Relaxed structures from a DFT study of the perfect 60° dislocation in BAs (F-43m)

They can include metastable forms and reference structures, such as a clean host or a free molecule. Learned potentials proposed many of the starting structures, and made any amorphous part.

A clean dipole's atoms and cell (144 As and 144 B atoms, net moment 2 μB), relaxed in r2SCAN:
288
Lattice="16.0865 -16.6568 -0.7278 19.4363 16.6568 1.0585 0 0 6.7669" pbc="T T T"
As 16.355 -15.61 0.164
B 16.434 -1.034 0.229
B 22.221 -0.985 0.233
As 18.642 -12.84 0.262
As 12.822 -12.739 0.314
B 20.686 -12.182 0.315
B 14.774 -12.091 0.285
As 14.838 -10.043 0.332
B 16.794 -9.36 0.329
As 16.782 -7.293 0.344
As 18.632 -4.521 0.328
B 14.724 -3.853 0.319
B 20.566 -3.805 0.347
As 14.566 -1.771 0.263
As 20.326 -1.725 0.251
As 26.243 -1.385 0.256
B 10.856 -1.32 0.331
As 10.265 0.672 0.283
As 20.752 -10.081 0.377
B 10.953 -9.37 0.391
As 10.954 -7.344 0.409
B 12.89 -6.661 0.367
B 18.733 -6.6 0.361
As 12.839 -4.621 0.358
B 9.01 -4.045 0.437
As 9.014 -2.039 0.408
B 22.765 -9.389 0.498
As 22.746 -7.264 0.469
B 7.069 -6.683 0.513
As 7.096 -4.659 0.542
As 24.659 -4.363 0.468
B 26.696 -3.54 0.542
B 24.741 -6.508 0.552
As 3.543 -1.822 0.714
B 5.466 -1.147 0.657
As 6.013 0.84 0.826
B 2.272 1.743 0.88
As 33.355 -1.709 1.129
B 29.926 -0.692 1.175
B 32.128 1.888 1.301
As 8.705 3.647 1.34
As 30.208 1.269 1.361
As 10.722 6.584 1.434
B 10.729 4.434 1.506
B 28.429 4.624 1.48
As 28.44 6.648 1.509
B 12.711 7.353 1.522
As 12.717 9.501 1.479
B 26.566 1.896 1.607
As 26.523 3.938 1.584
B 24.561 7.291 1.613
As 24.567 9.329 1.629
B 14.751 10.141 1.624
As 24.715 1.172 1.74
As 14.863 3.842 1.67
As 20.764 3.853 1.718
B 16.818 4.546 1.696
B 22.676 4.565 1.681
As 16.745 6.632 1.654
As 22.626 6.615 1.661
B 18.715 7.308 1.677
As 18.729 9.379 1.685
B 20.702 10.05 1.687
As 20.803 12.112 1.73
As 14.847 12.238 1.68
B 22.766 12.78 1.703
B 16.922 12.881 1.745
As 13.17 0.989 1.841
As 19.022 1.062 1.819
B 15.077 1.752 1.802
B 20.913 1.78 1.788
B 19.284 15.638 1.847
B 15.485 -14.875 1.877
As 17.427 -1.74 1.936
B 13.588 -1.087 1.945
B 19.317 -1.019 1.92
B 25.132 -0.868 1.904
As 15.701 -12.806 1.96
B 11.876 -12.067 2.028
B 17.689 -12.132 1.964
As 17.768 -10.057 2.018
B 13.869 -9.369 2.034
B 15.793 -6.609 2.034
As 15.71 -4.539 2.015
B 17.624 -3.823 2.005
As 11.786 -1.934 2.02
As 23.251 -1.67 1.956
B 9.115 0.385 1.993
As 11.915 -10.032 2.067
B 19.755 -9.381 2.058
As 13.862 -7.324 2.051
As 19.739 -7.294 2.065
B 9.984 -6.698 2.114
B 21.711 -6.585 2.128
As 9.971 -4.676 2.116
As 21.605 -4.495 2.07
B 11.877 -3.97 2.055
B 23.559 -3.733 2.106
B 8.259 -1.13 2.098
As 8.037 -7.338 2.185
As 25.776 -7.201 2.291
As 27.796 -4.23 2.335
B 6.209 -3.919 2.259
As 6.346 -1.857 2.308
B 27.781 -6.42 2.391
B 2.694 -1.07 2.432
As 3.145 0.998 2.549
B 29.957 -3.675 2.636
B 5.217 1.663 2.55
As 5.574 3.745 2.737
As 30.371 -1.617 2.839
B 32.517 -0.945 2.843
As 32.95 1.114 2.965
B 7.7 4.398 2.966
As 7.684 6.545 2.957
B 29.305 1.923 3.094
As 29.362 3.958 3.145
B 9.694 7.293 3.075
B 27.471 7.295 3.221
As 27.442 1.172 3.28
As 11.823 3.764 3.274
B 13.803 4.523 3.321
B 25.558 4.591 3.291
As 13.741 6.643 3.254
As 25.533 6.63 3.29
B 15.733 7.329 3.328
As 15.746 9.425 3.329
B 23.621 10.026 3.337
B 23.758 1.838 3.428
As 17.837 3.851 3.407
As 23.651 3.891 3.37
B 19.771 4.546 3.402
As 19.706 6.616 3.373
B 21.654 7.302 3.358
As 21.665 9.359 3.369
B 17.753 10.082 3.378
As 23.695 12.081 3.374
As 17.867 12.158 3.429
B 19.876 12.831 3.437
As 16.355 -15.61 3.547
As 16.111 1.051 3.514
As 21.898 1.085 3.492
B 12.092 1.665 3.511
B 18.016 1.77 3.494
As 20.152 14.903 3.517
As 18.642 -12.84 3.645
As 14.566 -1.771 3.646
As 20.326 -1.725 3.634
As 26.243 -1.385 3.639
B 16.434 -1.034 3.612
B 22.221 -0.985 3.617
As 12.822 -12.739 3.697
B 20.686 -12.182 3.698
B 14.774 -12.091 3.668
As 14.838 -10.043 3.715
B 16.794 -9.36 3.713
As 16.782 -7.293 3.727
B 18.733 -6.6 3.744
As 12.839 -4.621 3.741
As 18.632 -4.521 3.712
B 14.724 -3.853 3.702
B 20.566 -3.805 3.731
B 10.856 -1.32 3.715
As 10.264 0.672 3.666
As 20.752 -10.081 3.76
B 10.953 -9.37 3.775
As 10.954 -7.344 3.793
B 12.89 -6.661 3.75
B 9.01 -4.045 3.82
As 9.014 -2.039 3.792
B 22.765 -9.389 3.881
As 22.746 -7.264 3.852
B 7.069 -6.683 3.897
B 24.741 -6.508 3.936
As 7.096 -4.659 3.925
As 24.659 -4.363 3.852
B 26.696 -3.54 3.926
B 5.466 -1.147 4.04
As 3.543 -1.822 4.097
As 6.013 0.84 4.21
B 2.272 1.743 4.263
As 33.355 -1.708 4.512
B 29.926 -0.692 4.559
As 30.208 1.269 4.745
B 32.128 1.888 4.684
As 8.705 3.647 4.723
As 10.722 6.584 4.818
B 10.729 4.434 4.889
B 28.429 4.624 4.864
As 28.44 6.648 4.892
B 12.711 7.353 4.906
As 12.717 9.501 4.862
B 26.566 1.896 4.991
As 26.523 3.938 4.967
As 16.745 6.632 5.037
As 22.626 6.615 5.044
B 24.561 7.291 4.996
As 24.567 9.329 5.012
B 14.751 10.141 5.008
As 24.715 1.172 5.123
As 14.863 3.842 5.054
As 20.764 3.853 5.101
B 16.818 4.546 5.08
B 22.676 4.565 5.065
B 18.715 7.308 5.061
As 18.729 9.379 5.069
B 20.702 10.05 5.07
As 20.803 12.112 5.113
As 14.847 12.238 5.063
B 22.766 12.78 5.087
B 16.922 12.881 5.128
As 13.17 0.989 5.225
As 19.022 1.062 5.202
B 15.077 1.752 5.186
B 20.913 1.78 5.172
B 19.284 15.638 5.23
B 15.485 -14.875 5.261
As 15.701 -12.806 5.343
B 17.689 -12.132 5.347
As 17.427 -1.74 5.32
As 23.251 -1.67 5.339
B 13.588 -1.087 5.329
B 19.317 -1.019 5.304
B 25.132 -0.868 5.287
B 11.876 -12.067 5.411
As 17.768 -10.057 5.401
B 13.869 -9.369 5.418
B 19.755 -9.381 5.442
As 13.862 -7.324 5.434
As 19.739 -7.294 5.449
B 15.793 -6.609 5.418
As 15.71 -4.539 5.398
B 11.877 -3.97 5.438
B 17.624 -3.823 5.389
As 11.786 -1.934 5.404
B 9.115 0.384 5.377
As 11.915 -10.032 5.45
B 9.984 -6.698 5.498
B 21.711 -6.585 5.511
As 9.971 -4.676 5.499
As 21.605 -4.495 5.453
B 23.559 -3.733 5.49
B 8.259 -1.13 5.481
As 8.037 -7.338 5.568
B 6.209 -3.919 5.643
As 25.776 -7.201 5.674
As 27.796 -4.23 5.718
As 6.346 -1.856 5.691
B 27.781 -6.42 5.775
B 2.694 -1.07 5.816
As 3.145 0.998 5.932
B 5.217 1.663 5.934
B 29.957 -3.675 6.019
As 5.574 3.745 6.12
As 30.371 -1.617 6.222
B 32.517 -0.945 6.226
As 32.95 1.114 6.348
B 7.7 4.398 6.35
As 7.684 6.545 6.34
B 29.305 1.923 6.477
As 29.362 3.958 6.528
B 9.694 7.293 6.459
As 13.741 6.643 6.637
B 27.471 7.295 6.604
As 27.442 1.172 6.664
As 11.823 3.764 6.657
B 13.803 4.523 6.705
B 25.558 4.591 6.675
As 25.533 6.63 6.674
B 15.733 7.329 6.712
B 21.654 7.302 6.742
As 15.746 9.425 6.712
B 23.621 10.027 6.72
B 23.758 1.838 6.811
As 17.837 3.851 6.791
As 23.651 3.891 6.753
B 19.771 4.546 6.786
As 19.706 6.616 6.756
As 21.666 9.359 6.752
B 17.753 10.082 6.761
As 23.696 12.081 6.757
As 17.867 12.158 6.812
B 19.876 12.831 6.82
As 16.11 1.051 6.898
As 21.898 1.085 6.875
B 12.092 1.665 6.894
B 18.016 1.77 6.878
As 20.152 14.903 6.901

A clean dipole's atoms and cell (144 As and 144 B atoms), relaxed in r2SCAN:
288
Lattice="16.0567 -16.6933 -0.7775 19.145 16.6933 0.5647 0 0 6.7669" pbc="T T T"
As 21.104 -0.332 -0.069
B 22.983 0.444 -0.08
As 17.368 -14.268 0.136
B 19.402 -13.575 0.144
As 13.664 -3.198 0.118
As 19.48 -3.139 0.077
B 15.541 -2.458 0.054
B 21.417 -2.41 0.086
B 13.568 -13.549 0.182
As 13.724 -11.477 0.234
As 19.574 -11.493 0.185
B 15.679 -10.782 0.199
B 21.598 -10.83 0.217
As 15.736 -8.709 0.211
As 21.643 -8.717 0.22
B 17.687 -8.01 0.19
As 17.658 -5.929 0.159
As 23.631 -5.867 0.238
B 13.774 -5.263 0.196
B 19.603 -5.226 0.154
B 11.902 -8.031 0.295
B 23.639 -8.014 0.277
As 11.88 -6.002 0.294
B 25.625 -5.089 0.307
As 25.612 -2.917 0.262
B 9.912 -2.683 0.319
As 9.634 -0.684 0.315
As 9.973 -8.683 0.386
B 8.038 -5.383 0.49
B 27.78 -2.269 0.487
As 6.098 -5.964 0.573
As 8.05 -3.386 0.553
As 34.112 -0.356 0.634
As 28.175 -0.177 0.591
B 30.276 0.415 0.647
B 4.384 -2.473 0.705
As 4.707 -0.403 0.845
B 6.731 0.217 0.845
B 0.929 0.356 0.85
As 30.75 2.477 0.782
B 27.173 3.443 0.932
B 29.104 5.998 0.91
As 7.354 2.256 0.961
As 27.17 5.424 0.994
As 9.583 5.053 1.141
B 25.236 8.714 1.095
As 25.347 2.71 1.159
B 9.649 2.884 1.172
B 11.588 5.836 1.214
B 23.348 6.013 1.188
As 11.566 7.982 1.176
As 23.312 8.046 1.184
B 13.556 8.699 1.239
As 13.584 10.817 1.24
B 21.449 11.478 1.246
B 21.599 3.188 1.34
As 15.633 5.213 1.304
As 21.465 5.259 1.273
B 17.575 5.921 1.304
As 17.521 8.003 1.276
B 19.468 8.704 1.26
As 19.498 10.779 1.274
B 15.595 11.486 1.282
As 21.57 13.549 1.3
As 15.724 13.573 1.326
B 17.749 14.262 1.341
As 13.853 2.391 1.361
As 19.73 2.446 1.405
B 15.785 3.128 1.378
As 12.376 -0.459 1.536
B 14.235 0.32 1.523
As 18.171 -0.361 1.593
B 20.064 0.371 1.578
B 18.45 -2.442 1.74
As 24.078 -0.225 1.673
B 16.449 -13.558 1.839
B 16.666 -5.236 1.843
As 16.54 -3.158 1.763
As 22.495 -3.083 1.824
B 12.681 -2.521 1.801
B 25.769 0.835 1.798
As 14.459 -14.263 1.855
As 16.623 -11.481 1.881
B 12.806 -10.763 1.945
B 18.61 -10.789 1.878
As 18.667 -8.704 1.884
B 14.776 -8.014 1.91
B 20.646 -8.014 1.898
As 14.747 -5.949 1.885
As 20.622 -5.913 1.865
B 22.591 -5.188 1.899
B 24.473 -2.297 1.879
As 12.849 -8.716 1.969
As 24.64 -8.744 1.996
As 26.634 -5.827 2.035
B 10.918 -5.35 2.007
As 10.853 -3.327 1.985
B 9.008 -8.032 2.109
As 9.001 -6.023 2.144
B 28.654 -5.151 2.144
As 28.748 -3.033 2.185
B 30.834 -2.398 2.245
B 5.168 -5.266 2.295
B 7.168 -2.654 2.299
As 31.166 -0.325 2.326
B 33.211 0.363 2.337
B 27.35 0.705 2.321
As 5.243 -3.226 2.364
As 7.493 -0.653 2.523
As 1.824 -0.361 2.531
B 3.836 0.335 2.546
B 29.92 3.241 2.505
As 4.281 2.393 2.607
As 28 2.673 2.572
B 6.395 3.028 2.649
As 30.015 5.283 2.572
As 6.523 5.133 2.696
B 26.215 6.061 2.722
B 8.563 5.787 2.797
As 26.202 8.066 2.757
B 10.563 8.707 2.841
As 10.793 2.261 2.936
B 24.384 3.341 2.879
As 12.639 5.165 2.937
As 24.314 5.367 2.862
As 14.561 8 2.944
As 20.435 8.011 2.945
B 22.356 8.723 2.893
As 22.379 10.771 2.918
As 22.584 2.504 3.041
B 12.768 3.069 3.004
As 18.573 5.227 3.004
B 14.607 5.9 2.976
B 20.486 5.944 2.966
B 16.534 8.696 2.965
As 16.566 10.783 2.973
B 18.546 11.476 2.976
As 18.679 13.555 3.021
B 20.663 14.259 3.01
B 11.318 0.219 3.134
As 16.821 2.428 3.099
B 18.726 3.149 3.078
B 17.146 0.349 3.245
As 15.258 -0.382 3.26
As 21.104 -0.332 3.315
B 22.983 0.444 3.303
B 15.541 -2.458 3.437
As 17.368 -14.268 3.519
B 19.402 -13.575 3.527
As 17.658 -5.929 3.542
B 19.603 -5.226 3.538
As 13.664 -3.198 3.502
As 19.48 -3.139 3.46
B 21.417 -2.41 3.469
B 13.568 -13.549 3.565
As 13.724 -11.477 3.617
As 19.574 -11.493 3.568
B 15.679 -10.782 3.583
B 21.598 -10.83 3.601
As 15.736 -8.709 3.594
As 21.643 -8.717 3.603
B 17.687 -8.01 3.573
As 23.631 -5.867 3.622
B 13.774 -5.263 3.579
As 25.612 -2.917 3.646
B 11.902 -8.031 3.679
B 23.639 -8.014 3.66
As 11.88 -6.002 3.678
B 25.625 -5.089 3.69
B 9.912 -2.683 3.702
As 9.634 -0.684 3.698
As 9.973 -8.683 3.77
B 8.038 -5.383 3.874
As 8.05 -3.386 3.936
B 27.78 -2.269 3.87
As 6.098 -5.964 3.956
As 34.112 -0.356 4.017
As 28.175 -0.177 3.974
B 30.276 0.415 4.03
B 4.384 -2.473 4.088
As 4.707 -0.403 4.229
B 6.731 0.217 4.229
B 0.929 0.356 4.233
As 30.75 2.477 4.166
As 7.354 2.256 4.345
B 27.173 3.443 4.315
B 29.104 5.998 4.294
As 27.17 5.424 4.378
As 25.347 2.71 4.542
As 9.583 5.053 4.525
B 25.236 8.714 4.479
B 9.649 2.884 4.555
B 11.588 5.836 4.597
B 23.348 6.013 4.571
As 11.566 7.982 4.56
As 23.312 8.046 4.567
B 13.556 8.699 4.622
B 19.468 8.704 4.644
As 13.584 10.817 4.624
B 21.449 11.478 4.629
As 13.853 2.391 4.745
B 21.599 3.188 4.723
As 15.633 5.213 4.687
As 21.465 5.259 4.656
B 17.575 5.921 4.687
As 17.521 8.003 4.659
As 19.498 10.779 4.658
B 15.595 11.486 4.666
As 21.57 13.549 4.683
As 15.724 13.573 4.709
B 17.749 14.262 4.724
As 19.73 2.446 4.789
B 15.785 3.128 4.761
As 12.376 -0.459 4.919
B 14.235 0.32 4.907
As 18.171 -0.361 4.976
B 20.064 0.371 4.961
As 16.54 -3.158 5.147
B 18.45 -2.442 5.123
As 24.078 -0.225 5.057
As 14.459 -14.263 5.238
B 16.449 -13.558 5.222
As 20.622 -5.913 5.248
B 16.666 -5.236 5.226
As 22.495 -3.083 5.207
B 12.681 -2.521 5.184
B 25.769 0.835 5.181
As 16.623 -11.481 5.264
B 12.806 -10.763 5.328
B 18.61 -10.789 5.261
As 18.667 -8.704 5.267
B 14.776 -8.014 5.293
B 20.646 -8.014 5.282
As 14.747 -5.949 5.268
B 22.591 -5.188 5.282
B 24.473 -2.297 5.263
As 12.849 -8.716 5.352
As 24.64 -8.744 5.379
As 26.634 -5.827 5.418
B 10.918 -5.35 5.39
As 10.853 -3.327 5.368
B 9.008 -8.032 5.492
As 9.001 -6.023 5.528
B 28.654 -5.151 5.528
As 28.748 -3.033 5.569
B 30.834 -2.398 5.629
B 5.168 -5.266 5.679
As 5.243 -3.226 5.748
B 7.168 -2.654 5.682
As 31.166 -0.325 5.709
B 33.211 0.363 5.721
B 27.35 0.705 5.704
As 7.492 -0.653 5.906
As 1.824 -0.361 5.914
B 3.836 0.335 5.929
B 29.92 3.241 5.888
As 4.281 2.393 5.991
As 28 2.673 5.955
B 6.395 3.028 6.033
As 30.015 5.283 5.955
As 6.523 5.133 6.079
B 26.215 6.061 6.105
As 26.202 8.066 6.141
As 24.314 5.367 6.245
B 8.563 5.787 6.181
B 10.563 8.707 6.224
As 10.793 2.261 6.319
B 24.384 3.341 6.263
As 12.639 5.165 6.32
B 20.486 5.944 6.35
As 14.561 8 6.328
As 20.435 8.011 6.328
B 16.534 8.696 6.348
B 22.356 8.723 6.277
As 22.379 10.771 6.302
As 22.584 2.504 6.424
B 12.768 3.069 6.387
As 18.573 5.227 6.387
B 14.607 5.9 6.359
As 16.566 10.783 6.357
B 18.546 11.476 6.359
As 18.679 13.555 6.404
B 20.663 14.259 6.394
B 11.318 0.219 6.517
As 16.821 2.428 6.483
B 18.726 3.149 6.462
As 15.258 -0.382 6.644
B 17.146 0.349 6.629

A clean dipole's atoms and cell (144 As and 144 B atoms), relaxed in r2SCAN:
288
Lattice="16.0343 -16.6492 -0.8433 19.3013 16.6492 0.3374 0 0 6.7669" pbc="T T T"
As 15.108 -1.748 -0.201
B 17.011 -1.037 -0.192
As 20.881 -1.733 -0.09
As 22.859 1.123 -0.112
As 16.901 -15.614 -0.005
As 19.236 -12.874 0.045
As 17.398 -7.302 0.048
B 19.364 -6.626 0.041
As 13.418 -4.535 0.023
As 19.266 -4.539 -0.019
B 15.325 -3.821 -0.039
B 21.212 -3.819 -0.004
B 22.744 -1 -0.038
As 13.354 -12.793 0.107
B 15.328 -12.12 0.073
As 15.426 -10.051 0.094
As 21.392 -10.136 0.083
B 23.42 -9.455 0.136
B 17.4 -9.379 0.069
As 23.414 -7.298 0.104
B 13.496 -6.595 0.094
As 25.414 -4.328 0.121
B 25.075 1.112 0.137
B 11.565 -9.327 0.197
As 11.567 -7.272 0.216
B 25.417 -6.506 0.153
B 27.578 -3.633 0.227
As 9.34 -1.85 0.204
B 9.595 -3.889 0.29
As 27.997 -1.529 0.267
B 30.061 -0.954 0.305
B 7.747 -6.698 0.413
As 30.454 1.121 0.378
B 32.43 1.783 0.374
B 26.627 1.998 0.369
As 7.753 -4.7 0.49
B 4.01 -3.882 0.648
As 26.913 4.004 0.61
B 28.868 4.601 0.551
As 28.935 6.633 0.619
As 4.261 -1.842 0.766
B 6.235 -1.266 0.764
B 2.877 1.705 0.837
B 25.097 7.341 0.779
As 25.104 9.357 0.843
As 6.694 0.728 0.933
B 5.283 4.399 0.914
B 23.235 4.62 0.894
As 23.189 6.67 0.907
B 21.278 10.058 0.987
As 21.366 12.115 1.032
As 9.526 3.626 1.089
As 21.389 3.856 1.145
B 11.509 4.451 1.136
As 11.432 6.569 1.079
As 17.4 6.601 1.118
B 13.419 7.3 1.108
B 19.338 7.297 1.069
As 13.418 9.409 1.081
As 19.336 9.364 1.054
B 15.426 10.078 1.091
As 15.534 12.162 1.102
B 17.548 12.845 1.096
As 17.826 14.919 1.14
B 19.822 15.613 1.131
B 9.933 1.523 1.234
As 15.567 3.824 1.207
B 17.497 4.524 1.189
As 13.91 1.029 1.289
B 15.824 1.745 1.315
As 12.217 -1.799 1.428
B 14.105 -1.045 1.444
As 19.823 1.058 1.444
As 18.006 -1.739 1.539
B 21.77 1.801 1.477
B 18.248 -3.825 1.649
B 19.903 -1.027 1.565
B 16.013 -14.899 1.706
B 18.283 -12.16 1.745
As 20.382 -7.323 1.745
B 16.41 -6.599 1.735
As 16.319 -4.524 1.668
As 22.28 -4.512 1.721
B 12.441 -3.844 1.71
As 23.703 -1.727 1.686
As 16.268 -12.828 1.752
B 12.443 -12.066 1.818
As 18.382 -10.081 1.759
B 20.391 -9.426 1.768
B 14.469 -9.346 1.795
As 14.469 -7.285 1.781
B 22.369 -6.621 1.775
B 24.287 -3.738 1.776
As 25.361 -0.079 1.824
As 12.522 -10.016 1.862
As 26.429 -7.232 1.869
B 10.605 -6.591 1.946
As 28.539 -4.403 1.925
B 8.574 0.801 1.851
As 10.55 -4.528 1.954
B 30.621 -3.764 1.954
As 30.948 -1.689 1.992
B 32.966 -1.01 1.998
B 27.307 -0.616 1.959
As 8.706 -7.325 2.068
As 33.319 1.063 2.053
As 27.693 1.395 2.067
B 29.635 1.914 2.083
B 6.826 -4.046 2.231
As 29.806 3.933 2.208
As 4.897 -4.609 2.305
B 27.997 7.308 2.346
As 7.048 -2.073 2.433
B 26.018 4.696 2.353
As 26.052 6.706 2.433
B 3.397 -1.087 2.47
As 3.739 0.982 2.531
As 24.158 3.988 2.546
B 5.742 1.559 2.561
As 6.239 3.641 2.618
B 22.219 7.319 2.629
B 24.151 10.015 2.569
B 8.416 4.291 2.727
As 8.393 6.466 2.697
B 10.395 7.258 2.746
As 22.222 9.363 2.654
B 20.454 12.827 2.744
B 20.397 4.536 2.827
As 14.445 6.613 2.813
As 20.31 6.603 2.755
B 16.409 7.301 2.806
As 16.407 9.38 2.782
B 12.417 10.123 2.763
B 18.379 10.065 2.756
As 18.482 12.137 2.777
As 20.714 14.895 2.812
As 11.125 0.989 2.899
As 12.603 3.795 2.861
As 18.499 3.825 2.9
B 14.545 4.529 2.878
B 11.222 -1.085 3.031
B 12.975 1.729 2.967
As 16.84 1.043 3.066
B 18.77 1.755 3.078
As 15.1 -1.748 3.186
B 17.004 -1.037 3.194
B 15.323 -3.821 3.345
As 20.882 -1.733 3.293
B 22.745 -1 3.346
As 22.861 1.124 3.271
As 16.906 -15.614 3.398
As 19.238 -12.873 3.438
As 17.398 -7.302 3.43
B 19.364 -6.626 3.423
As 13.418 -4.534 3.408
As 19.266 -4.539 3.363
B 21.213 -3.819 3.379
As 9.288 -1.69 3.425
As 13.353 -12.792 3.489
B 15.328 -12.12 3.454
As 15.426 -10.051 3.476
As 21.392 -10.134 3.472
B 23.419 -9.453 3.523
B 17.4 -9.379 3.451
As 23.414 -7.297 3.49
B 13.496 -6.596 3.479
B 25.417 -6.505 3.537
As 25.414 -4.327 3.505
B 25.075 1.112 3.521
B 11.567 -9.334 3.578
As 11.571 -7.284 3.599
B 27.578 -3.633 3.61
B 8.562 0.601 3.619
B 9.577 -3.82 3.698
As 27.997 -1.529 3.65
B 30.06 -0.954 3.688
B 7.752 -6.685 3.801
As 30.453 1.122 3.759
B 32.428 1.784 3.755
B 26.627 1.998 3.752
As 7.755 -4.677 3.881
B 28.868 4.599 3.934
B 4.001 -3.895 4.029
As 26.913 4.003 3.993
As 28.936 6.631 4.002
B 6.195 -1.295 4.134
As 4.24 -1.862 4.153
As 6.62 0.696 4.193
B 2.887 1.706 4.247
B 25.099 7.346 4.163
As 25.107 9.365 4.227
B 5.284 4.402 4.307
B 23.236 4.623 4.277
As 23.191 6.673 4.291
B 9.838 1.462 4.414
As 9.504 3.588 4.437
As 19.335 9.362 4.438
B 21.276 10.054 4.371
As 21.361 12.108 4.416
As 21.389 3.858 4.528
B 11.492 4.435 4.511
As 11.426 6.559 4.459
As 17.4 6.601 4.503
B 13.415 7.295 4.49
B 19.337 7.296 4.454
As 13.416 9.406 4.465
B 15.425 10.077 4.475
As 15.533 12.161 4.486
B 17.548 12.845 4.48
As 17.828 14.919 4.524
B 19.825 15.614 4.517
As 15.57 3.824 4.597
B 17.498 4.524 4.576
As 13.916 1.031 4.712
B 15.829 1.745 4.732
As 12.192 -1.796 4.82
B 14.093 -1.047 4.835
As 19.823 1.058 4.824
As 18.009 -1.74 4.921
B 19.904 -1.027 4.947
B 21.77 1.802 4.858
B 18.249 -3.826 5.032
B 15.995 -14.897 5.088
As 16.263 -12.827 5.136
B 18.277 -12.156 5.128
As 18.379 -10.078 5.142
As 20.381 -7.321 5.129
B 16.41 -6.6 5.118
As 16.319 -4.525 5.051
As 22.28 -4.511 5.105
B 12.438 -3.844 5.093
As 23.703 -1.727 5.07
B 12.444 -12.066 5.204
As 12.522 -10.015 5.247
B 20.388 -9.422 5.152
B 14.47 -9.347 5.179
As 14.47 -7.286 5.164
B 22.368 -6.619 5.158
B 24.287 -3.738 5.16
As 25.361 -0.079 5.207
As 26.43 -7.232 5.251
B 10.607 -6.6 5.314
As 10.553 -4.545 5.321
As 28.539 -4.403 5.308
B 30.621 -3.764 5.337
B 27.307 -0.616 5.343
As 8.707 -7.331 5.449
As 30.947 -1.689 5.375
B 32.965 -1.01 5.381
As 33.311 1.063 5.436
As 27.694 1.395 5.45
B 29.637 1.913 5.467
B 6.842 -4.002 5.623
As 29.806 3.933 5.592
As 4.909 -4.589 5.692
B 26.017 4.694 5.735
B 27.997 7.304 5.728
As 7.118 -2.011 5.823
As 26.052 6.703 5.816
B 3.402 -1.09 5.856
As 3.82 0.972 5.924
As 24.157 3.986 5.929
B 5.933 1.55 5.953
As 6.28 3.644 6
B 22.222 7.324 6.013
As 22.227 9.371 6.038
B 24.159 10.029 5.954
B 8.43 4.27 6.103
As 8.404 6.458 6.079
As 20.313 6.607 6.139
B 10.399 7.256 6.129
B 12.417 10.123 6.147
B 18.377 10.062 6.14
B 20.454 12.826 6.128
As 12.566 3.776 6.238
B 20.402 4.539 6.211
As 14.435 6.602 6.197
B 16.403 7.294 6.189
As 16.403 9.376 6.166
As 18.481 12.136 6.16
As 20.715 14.895 6.198
As 10.862 0.927 6.256
B 12.8 1.694 6.325
As 18.506 3.827 6.283
B 14.525 4.511 6.259
B 11.153 -1.115 6.428
As 16.866 1.045 6.449
B 18.787 1.757 6.463
